Relaxed structures: CsNa2Bi

In CsNa2Bi, one Bi atom in 8 was replaced by Se or Te. All runs used one cell of 32 atoms, in which the atoms and the lattice relaxed.

CsNa2Bi (P-3m1), relaxed in LDA (CP2K):
{"group": "P-3m1", "cell": {"a": 5.484, "c": 10.949}, "sites": [["Bi", "2d", "1/3", "2/3", 0.7159], ["Cs", "2d", "1/3", "2/3", 0.1002], ["Na", "2c", 0, 0, 0.3125], ["Na", "2d", "1/3", "2/3", 0.4285]]}

CsNa2Bi (P-3m1), relaxed in PBEsol+D3(BJ) (SIESTA):
{"group": "P-3m1", "cell": {"a": 5.456, "c": 10.912}, "sites": [["Bi", "2d", "1/3", "2/3", 0.7147], ["Cs", "2d", "1/3", "2/3", 0.0974], ["Na", "2c", 0, 0, 0.3235], ["Na", "2d", "1/3", "2/3", 0.4278]]}

Se substituting for Bi in CsNa2Bi (P-3m1), 1 in 8, relaxed in r2SCAN (our DFT code):
{"group": "P3m1", "cell": {"a": 10.92, "c": 14.725}, "sites": [["Bi", "1b", "1/3", "2/3", 0.3385], ["Bi", "3d", 0.0015, 0.5007, 0.6652], ["Bi", "3d", 0.3324, 0.1662, 0.3425], ["Cs", "1a", 0, 0, 0.182], ["Cs", "1b", "1/3", "2/3", 0.8234], ["Cs", "3d", 0.306, 0.153, 0.8166], ["Cs", "3d", 0.5016, 0.0032, 0.179], ["Na", "1a", 0, 0, 0.4511], ["Na", "1b", "1/3", "2/3", 0.5622], ["Na", "1c", "2/3", "1/3", 0.3621], ["Na", "1c", "2/3", "1/3", 0.6766], ["Na", "3d", 0.008, 0.504, 0.4403], ["Na", "3d", 0.1592, 0.3184, 0.6303], ["Na", "3d", 0.1662, 0.3325, 0.354], ["Na", "3d", 0.3733, 0.1866, 0.5548], ["Se", "1a", 0, 0, 0.6563]]}

Se substituting for Bi in CsNa2Bi (P-3m1), 1 in 8, relaxed in PBEsol (our DFT code):
{"group": "P3m1", "cell": {"a": 10.857, "c": 14.389}, "sites": [["Bi", "1b", "1/3", "2/3", 0.3339], ["Bi", "3d", 0.0021, 0.5011, 0.6693], ["Bi", "3d", 0.3322, 0.1661, 0.338], ["Cs", "1a", 0, 0, 0.1796], ["Cs", "1b", "1/3", "2/3", 0.8259], ["Cs", "3d", 0.3056, 0.1528, 0.8188], ["Cs", "3d", 0.5017, 0.0034, 0.1763], ["Na", "1a", 0, 0, 0.4522], ["Na", "1b", "1/3", "2/3", 0.562], ["Na", "1c", "2/3", "1/3", 0.3617], ["Na", "1c", "2/3", "1/3", 0.6814], ["Na", "3d", 0.0089, 0.5044, 0.4402], ["Na", "3d", 0.1588, 0.3177, 0.6303], ["Na", "3d", 0.1662, 0.3325, 0.3529], ["Na", "3d", 0.3751, 0.1876, 0.5548], ["Se", "1a", 0, 0, 0.6616]]}

Te substituting for Bi in CsNa2Bi (P-3m1), 1 in 8, relaxed in r2SCAN (our DFT code):
{"group": "P3m1", "cell": {"a": 10.974, "c": 15.419}, "sites": [["Bi", "1b", "1/3", "2/3", 0.3457], ["Bi", "3d", 0.3321, 0.1661, 0.3484], ["Bi", "3d", 0.5, 0.0001, 0.6573], ["Cs", "1a", 0, 0, 0.1926], ["Cs", "1b", "1/3", "2/3", 0.8096], ["Cs", "3d", 0.3278, 0.1639, 0.8081], ["Cs", "3d", 0.5014, 0.0027, 0.1937], ["Na", "1a", 0, 0, 0.4416], ["Na", "1b", "1/3", "2/3", 0.5555], ["Na", "1c", "2/3", "1/3", 0.3682], ["Na", "1c", "2/3", "1/3", 0.6482], ["Na", "3d", 0.0043, 0.5021, 0.4437], ["Na", "3d", 0.167, 0.334, 0.3613], ["Na", "3d", 0.1673, 0.3346, 0.63], ["Na", "3d", 0.3531, 0.1766, 0.5533], ["Te", "1a", 0, 0, 0.6513]]}

Te substituting for Bi in CsNa2Bi (P-3m1), 1 in 8, relaxed in PBEsol (our DFT code):
{"group": "P3m1", "cell": {"a": 10.92, "c": 14.281}, "sites": [["Bi", "1b", "1/3", "2/3", 0.3321], ["Bi", "3d", 0.0002, 0.5001, 0.6706], ["Bi", "3d", 0.3322, 0.1661, 0.3351], ["Cs", "1a", 0, 0, 0.1742], ["Cs", "1b", "1/3", "2/3", 0.8291], ["Cs", "3d", 0.3277, 0.1639, 0.8272], ["Cs", "3d", 0.5014, 0.0028, 0.1742], ["Na", "1a", 0, 0, 0.4396], ["Na", "1b", "1/3", "2/3", 0.5586], ["Na", "1c", "2/3", "1/3", 0.3602], ["Na", "1c", "2/3", "1/3", 0.6587], ["Na", "3d", 0.0047, 0.5024, 0.4407], ["Na", "3d", 0.1669, 0.3338, 0.6383], ["Na", "3d", 0.167, 0.334, 0.352], ["Na", "3d", 0.3532, 0.1766, 0.5562], ["Te", "1a", 0, 0, 0.6647]]}
